Relaxed surfaces of Mo3Al2C (P4132)

Miller indices refer to the conventional cell with roughly a = 6.8 Å. A slab's termination, or an adsorbate's site, needn't be the most stable one. Unless it was free, the lattice is the bulk crystal's, which may come from another functional.

A (110) slab with H added as an adsorbate (16 Al, 8 C, 1 H and 24 Mo atoms), relaxed in r2SCAN with the first 28 atoms held:
49
Lattice="6.8526 0 0 0 9.6911 0 0 0 23.5301" pbc="T T F"
Al 3.83 2.314 6.185
Al 4.735 4.954 6.185
Mo 5.229 7.587 6.317
Mo 3.336 9.372 6.317
Al 5.839 0.59 6.581
Al 2.726 6.678 6.581
C 0.857 3.634 7.157
Mo 1.366 1.645 7.519
Mo 0.347 5.623 7.519
Mo 0.857 8.48 7.618
Mo 5.859 3.134 7.903
Mo 2.707 4.135 7.903
C 5.989 7.306 8.135
C 2.577 9.653 8.135
Mo 4.283 8.48 8.682
Mo 3.744 1.597 8.925
Mo 4.822 5.671 8.925
Al 6.33 0.703 9.22
Al 2.235 6.565 9.22
C 4.283 3.634 9.27
Al 1.257 2.391 9.982
Al 0.456 4.877 9.982
Mo 6.555 7.694 10.143
Mo 2.011 9.265 10.143
Mo 5.437 2.849 10.887
Mo 3.128 4.42 10.887
Al 4.684 0.032 11.048
Al 3.882 7.237 11.048
Al 2.904 1.711 11.792
Al 5.656 5.538 11.797
C 0.841 8.502 11.758
Mo 0.303 0.854 12.132
Mo 1.394 6.443 12.095
Mo 0.916 3.639 12.387
C 5.984 2.534 12.892
C 2.588 4.866 12.873
Mo 6.123 7.972 13.119
Mo 2.408 8.966 13.136
Mo 4.207 3.623 13.419
Mo 4.815 0.807 13.514
Mo 3.764 6.498 13.527
C 4.278 8.504 13.833
Al 2.36 1.788 14.368
Al 6.104 5.427 14.411
Mo 1.692 4.48 14.725
Mo 6.718 2.683 14.773
Al 1.281 7.14 14.838
Al 0.388 0.07 14.861
H 0.81 3.597 16.141

A (110) slab with H added as an adsorbate (16 Al, 8 C, 1 H and 24 Mo atoms), relaxed in r2SCAN with the first 28 atoms held:
49
Lattice="6.8526 0 0 0 9.6911 0 0 0 23.5301" pbc="T T F"
Al 3.83 2.314 6.185
Al 4.735 4.954 6.185
Mo 5.229 7.587 6.317
Mo 3.336 9.372 6.317
Al 5.839 0.59 6.581
Al 2.726 6.678 6.581
C 0.857 3.634 7.157
Mo 1.366 1.645 7.519
Mo 0.347 5.623 7.519
Mo 0.857 8.48 7.618
Mo 5.859 3.134 7.903
Mo 2.707 4.135 7.903
C 5.989 7.306 8.135
C 2.577 9.653 8.135
Mo 4.283 8.48 8.682
Mo 3.744 1.597 8.925
Mo 4.822 5.671 8.925
Al 6.33 0.703 9.22
Al 2.235 6.565 9.22
C 4.283 3.634 9.27
Al 1.257 2.391 9.982
Al 0.456 4.877 9.982
Mo 6.555 7.694 10.143
Mo 2.011 9.265 10.143
Mo 5.437 2.849 10.887
Mo 3.128 4.42 10.887
Al 4.684 0.032 11.048
Al 3.882 7.237 11.048
Al 2.91 1.711 11.794
Al 5.657 5.529 11.815
C 0.837 8.497 11.756
Mo 0.298 0.831 12.129
Mo 1.39 6.456 12.087
Mo 0.938 3.628 12.37
C 6 2.532 12.871
C 2.579 4.876 12.899
Mo 6.104 7.966 13.114
Mo 2.415 8.965 13.122
Mo 4.192 3.613 13.448
Mo 3.781 6.508 13.524
Mo 4.791 0.784 13.565
C 4.273 8.503 13.897
Al 2.267 1.792 14.348
Al 6.092 5.407 14.479
Mo 6.659 2.681 14.722
Mo 1.719 4.487 14.688
Al 1.278 7.138 14.834
Al 0.367 0.059 14.859
H 4.656 2.264 14.888

A (110) slab with H added as an adsorbate (16 Al, 8 C, 1 H and 24 Mo atoms), relaxed in r2SCAN with the first 28 atoms held:
49
Lattice="6.8526 0 0 0 9.6911 0 0 0 23.5301" pbc="T T F"
Al 3.83 2.314 6.185
Al 4.735 4.954 6.185
Mo 5.229 7.587 6.317
Mo 3.336 9.372 6.317
Al 5.839 0.59 6.581
Al 2.726 6.678 6.581
C 0.857 3.634 7.157
Mo 1.366 1.645 7.519
Mo 0.347 5.623 7.519
Mo 0.857 8.48 7.618
Mo 5.859 3.134 7.903
Mo 2.707 4.135 7.903
C 5.989 7.306 8.135
C 2.577 9.653 8.135
Mo 4.283 8.48 8.682
Mo 3.744 1.597 8.925
Mo 4.822 5.671 8.925
Al 6.33 0.703 9.22
Al 2.235 6.565 9.22
C 4.283 3.634 9.27
Al 1.257 2.391 9.982
Al 0.456 4.877 9.982
Mo 6.555 7.694 10.143
Mo 2.011 9.265 10.143
Mo 5.437 2.849 10.887
Mo 3.128 4.42 10.887
Al 4.684 0.032 11.048
Al 3.882 7.237 11.048
Al 2.92 1.746 11.793
Al 5.646 5.522 11.793
C 0.856 8.48 11.841
Mo 0.325 0.787 12.099
Mo 1.388 6.481 12.099
Mo 0.857 3.634 12.342
C 6.014 2.458 12.887
C 2.551 4.812 12.888
Mo 5.885 7.995 12.995
Mo 2.681 8.964 12.994
Mo 4.282 3.634 13.431
Mo 4.813 0.803 13.556
Mo 3.752 6.465 13.555
Al 2.418 1.839 14.435
Al 6.146 5.429 14.436
C 4.283 8.48 14.368
Mo 6.782 2.712 14.701
Mo 1.782 4.555 14.701
Al 0.43 0.054 14.773
Al 1.282 7.213 14.773
H 4.282 8.481 15.462

A (110) slab with N added as an adsorbate (16 Al, 8 C, 24 Mo and 1 N atoms), relaxed in r2SCAN with the first 28 atoms held:
49
Lattice="6.8526 0 0 0 9.6911 0 0 0 23.5301" pbc="T T F"
Al 3.83 2.314 6.185
Al 4.735 4.954 6.185
Mo 5.229 7.587 6.317
Mo 3.336 9.372 6.317
Al 5.839 0.59 6.581
Al 2.726 6.678 6.581
C 0.857 3.634 7.157
Mo 1.366 1.645 7.519
Mo 0.347 5.623 7.519
Mo 0.857 8.48 7.618
Mo 5.859 3.134 7.903
Mo 2.707 4.135 7.903
C 5.989 7.306 8.135
C 2.577 9.653 8.135
Mo 4.283 8.48 8.682
Mo 3.744 1.597 8.925
Mo 4.822 5.671 8.925
Al 6.33 0.703 9.22
Al 2.235 6.565 9.22
C 4.283 3.634 9.27
Al 1.257 2.391 9.982
Al 0.456 4.877 9.982
Mo 6.555 7.694 10.143
Mo 2.011 9.265 10.143
Mo 5.437 2.849 10.887
Mo 3.128 4.42 10.887
Al 4.684 0.032 11.048
Al 3.882 7.237 11.048
Al 2.913 1.737 11.801
C 0.831 8.53 11.757
Al 5.684 5.547 11.881
Mo 1.436 6.506 12.033
Mo 0.313 0.874 12.109
Mo 0.844 3.631 12.399
C 5.941 2.485 12.899
C 2.514 4.849 12.851
Mo 6.106 8.012 13.101
Mo 2.387 9.033 13.138
Mo 4.785 0.798 13.52
Mo 4.244 3.646 13.462
Mo 3.775 6.513 13.591
C 4.234 8.505 13.849
Al 2.363 1.847 14.401
Mo 6.788 2.78 14.686
Al 6.031 5.401 14.67
Al 0.365 0.144 14.847
Mo 1.976 4.671 14.75
Al 1.207 7.206 14.794
N 4.085 5.057 14.98

A (110) slab with N added as an adsorbate (16 Al, 8 C, 24 Mo and 1 N atoms), relaxed in r2SCAN with the first 28 atoms held:
49
Lattice="6.8526 0 0 0 9.6911 0 0 0 23.5301" pbc="T T F"
Al 3.83 2.314 6.185
Al 4.735 4.954 6.185
Mo 5.229 7.587 6.317
Mo 3.336 9.372 6.317
Al 5.839 0.59 6.581
Al 2.726 6.678 6.581
C 0.857 3.634 7.157
Mo 1.366 1.645 7.519
Mo 0.347 5.623 7.519
Mo 0.857 8.48 7.618
Mo 5.859 3.134 7.903
Mo 2.707 4.135 7.903
C 5.989 7.306 8.135
C 2.577 9.653 8.135
Mo 4.283 8.48 8.682
Mo 3.744 1.597 8.925
Mo 4.822 5.671 8.925
Al 6.33 0.703 9.22
Al 2.235 6.565 9.22
C 4.283 3.634 9.27
Al 1.257 2.391 9.982
Al 0.456 4.877 9.982
Mo 6.555 7.694 10.143
Mo 2.011 9.265 10.143
Mo 5.437 2.849 10.887
Mo 3.128 4.42 10.887
Al 4.684 0.032 11.048
Al 3.882 7.237 11.048
Al 2.899 1.721 11.779
Al 5.684 5.547 11.832
C 0.853 8.468 11.765
Mo 0.285 0.802 12.063
Mo 1.43 6.451 12.079
Mo 0.858 3.64 12.45
C 5.992 2.417 12.861
C 2.599 4.817 12.873
Mo 2.428 8.982 13.11
Mo 6.167 7.969 13.174
Mo 4.292 3.616 13.392
Mo 4.784 0.77 13.527
Mo 3.764 6.483 13.526
C 4.288 8.475 13.828
Al 2.337 1.84 14.33
Al 6.115 5.5 14.498
Mo 1.826 4.656 14.749
Mo 6.67 2.715 14.792
Al 1.375 7.25 14.845
Al 0.37 0.104 14.855
N 0.13 4.284 15.765

A (110) slab with N added as an adsorbate (16 Al, 8 C, 24 Mo and 1 N atoms), relaxed in r2SCAN with the first 28 atoms held:
49
Lattice="6.8526 0 0 0 9.6911 0 0 0 23.5301" pbc="T T F"
Al 3.83 2.314 6.185
Al 4.735 4.954 6.185
Mo 5.229 7.587 6.317
Mo 3.336 9.372 6.317
Al 5.839 0.59 6.581
Al 2.726 6.678 6.581
C 0.857 3.634 7.157
Mo 1.366 1.645 7.519
Mo 0.347 5.623 7.519
Mo 0.857 8.48 7.618
Mo 5.859 3.134 7.903
Mo 2.707 4.135 7.903
C 5.989 7.306 8.135
C 2.577 9.653 8.135
Mo 4.283 8.48 8.682
Mo 3.744 1.597 8.925
Mo 4.822 5.671 8.925
Al 6.33 0.703 9.22
Al 2.235 6.565 9.22
C 4.283 3.634 9.27
Al 1.257 2.391 9.982
Al 0.456 4.877 9.982
Mo 6.555 7.694 10.143
Mo 2.011 9.265 10.143
Mo 5.437 2.849 10.887
Mo 3.128 4.42 10.887
Al 4.684 0.032 11.048
Al 3.882 7.237 11.048
Al 2.899 1.725 11.816
Al 5.689 5.519 11.843
C 0.829 8.549 11.752
Mo 1.448 6.517 11.967
Mo 0.295 0.87 12.131
Mo 0.92 3.662 12.387
C 5.964 2.572 12.888
C 2.497 4.912 12.941
Mo 6.075 7.961 13.043
Mo 2.42 8.976 13.169
Mo 4.795 0.796 13.493
Mo 4.17 3.648 13.471
Mo 3.783 6.49 13.514
C 4.285 8.51 13.874
Al 2.381 1.766 14.434
Al 6.008 5.416 14.575
Mo 6.671 2.58 14.718
Al 1.212 7.23 14.746
Al 0.364 0.062 14.827
Mo 1.647 4.344 14.799
N 0.705 5.729 15.684

A (110) slab (16 Al, 8 C and 24 Mo atoms), relaxed in HSE06+D4 with the first 28 atoms held:
48
Lattice="6.8526 0 0 0 9.6911 0 0 0 23.5301" pbc="T T F"
Al 3.83 2.314 6.185
Al 4.735 4.954 6.185
Mo 5.229 7.587 6.317
Mo 3.336 9.372 6.317
Al 5.839 0.59 6.581
Al 2.726 6.678 6.581
C 0.857 3.634 7.157
Mo 1.366 1.645 7.519
Mo 0.347 5.623 7.519
Mo 0.857 8.48 7.618
Mo 5.859 3.134 7.903
Mo 2.707 4.135 7.903
C 5.989 7.306 8.135
C 2.577 9.653 8.135
Mo 4.283 8.48 8.682
Mo 3.744 1.597 8.925
Mo 4.822 5.671 8.925
Al 6.33 0.703 9.22
Al 2.235 6.565 9.22
C 4.283 3.634 9.27
Al 1.257 2.391 9.982
Al 0.456 4.877 9.982
Mo 6.555 7.694 10.143
Mo 2.011 9.265 10.143
Mo 5.437 2.849 10.887
Mo 3.128 4.42 10.887
Al 4.684 0.032 11.048
Al 3.882 7.237 11.048
C 0.857 8.48 11.736
Al 2.903 1.712 11.767
Al 5.663 5.556 11.767
Mo 0.323 0.818 12.056
Mo 1.39 6.45 12.056
Mo 0.857 3.634 12.285
C 6.016 2.453 12.855
C 2.55 4.815 12.855
Mo 6.133 7.977 13.08
Mo 2.433 8.982 13.08
Mo 4.283 3.634 13.313
Mo 4.789 0.78 13.436
Mo 3.777 6.489 13.436
C 4.283 8.48 13.765
Al 2.424 1.839 14.392
Al 6.141 5.429 14.392
Mo 6.774 2.742 14.637
Mo 1.792 4.527 14.637
Al 0.395 0.119 14.756
Al 1.318 7.149 14.756

A (110) slab with H added as an adsorbate (16 Al, 8 C, 1 H and 24 Mo atoms), relaxed in HSE06+D4 with the first 28 atoms held:
49
Lattice="6.8526 0 0 0 9.6911 0 0 0 23.5301" pbc="T T F"
Al 3.83 2.314 6.185
Al 4.735 4.954 6.185
Mo 5.229 7.587 6.317
Mo 3.336 9.372 6.317
Al 5.839 0.59 6.581
Al 2.726 6.678 6.581
C 0.857 3.634 7.157
Mo 1.366 1.645 7.519
Mo 0.347 5.623 7.519
Mo 0.857 8.48 7.618
Mo 5.859 3.134 7.903
Mo 2.707 4.135 7.903
C 5.989 7.306 8.135
C 2.577 9.653 8.135
Mo 4.283 8.48 8.682
Mo 3.744 1.597 8.925
Mo 4.822 5.671 8.925
Al 6.33 0.703 9.22
Al 2.235 6.565 9.22
C 4.283 3.634 9.27
Al 1.257 2.391 9.982
Al 0.456 4.877 9.982
Mo 6.555 7.694 10.143
Mo 2.011 9.265 10.143
Mo 5.437 2.849 10.887
Mo 3.128 4.42 10.887
Al 4.684 0.032 11.048
Al 3.882 7.237 11.048
Al 2.902 1.697 11.748
C 0.833 8.52 11.733
Al 5.658 5.529 11.76
Mo 1.39 6.465 12.013
Mo 0.292 0.856 12.087
Mo 0.98 3.641 12.342
C 2.584 4.927 12.837
C 5.993 2.588 12.857
Mo 6.118 7.963 13.057
Mo 2.413 8.966 13.085
Mo 4.148 3.614 13.322
Mo 4.828 0.829 13.436
Mo 3.797 6.517 13.461
C 4.288 8.526 13.733
Al 2.351 1.773 14.301
Al 6.052 5.396 14.391
Mo 1.625 4.432 14.635
Mo 6.686 2.655 14.711
Al 1.282 7.112 14.72
Al 0.387 0.059 14.767
H 0.809 3.538 16.069

A (110) slab with N added as an adsorbate (16 Al, 8 C, 24 Mo and 1 N atoms), relaxed in HSE06+D4 with the first 28 atoms held:
49
Lattice="6.8526 0 0 0 9.6911 0 0 0 23.5301" pbc="T T F"
Al 3.83 2.314 6.185
Al 4.735 4.954 6.185
Mo 5.229 7.587 6.317
Mo 3.336 9.372 6.317
Al 5.839 0.59 6.581
Al 2.726 6.678 6.581
C 0.857 3.634 7.157
Mo 1.366 1.645 7.519
Mo 0.347 5.623 7.519
Mo 0.857 8.48 7.618
Mo 5.859 3.134 7.903
Mo 2.707 4.135 7.903
C 5.989 7.306 8.135
C 2.577 9.653 8.135
Mo 4.283 8.48 8.682
Mo 3.744 1.597 8.925
Mo 4.822 5.671 8.925
Al 6.33 0.703 9.22
Al 2.235 6.565 9.22
C 4.283 3.634 9.27
Al 1.257 2.391 9.982
Al 0.456 4.877 9.982
Mo 6.555 7.694 10.143
Mo 2.011 9.265 10.143
Mo 5.437 2.849 10.887
Mo 3.128 4.42 10.887
Al 4.684 0.032 11.048
Al 3.882 7.237 11.048
C 0.837 8.516 11.736
Al 2.916 1.738 11.762
Al 5.671 5.561 11.819
Mo 1.429 6.5 11.995
Mo 0.326 0.859 12.062
Mo 0.76 3.646 12.337
C 2.494 4.785 12.797
C 5.94 2.429 12.869
Mo 6.109 7.997 13.052
Mo 2.393 9.031 13.085
Mo 4.29 3.639 13.387
Mo 4.765 0.775 13.451
Mo 3.767 6.48 13.495
C 4.231 8.471 13.736
Al 2.388 1.834 14.37
Mo 6.829 2.77 14.61
Al 6.035 5.388 14.582
Mo 1.988 4.649 14.661
Al 1.225 7.181 14.705
Al 0.355 0.141 14.754
N 4.088 5.047 14.879
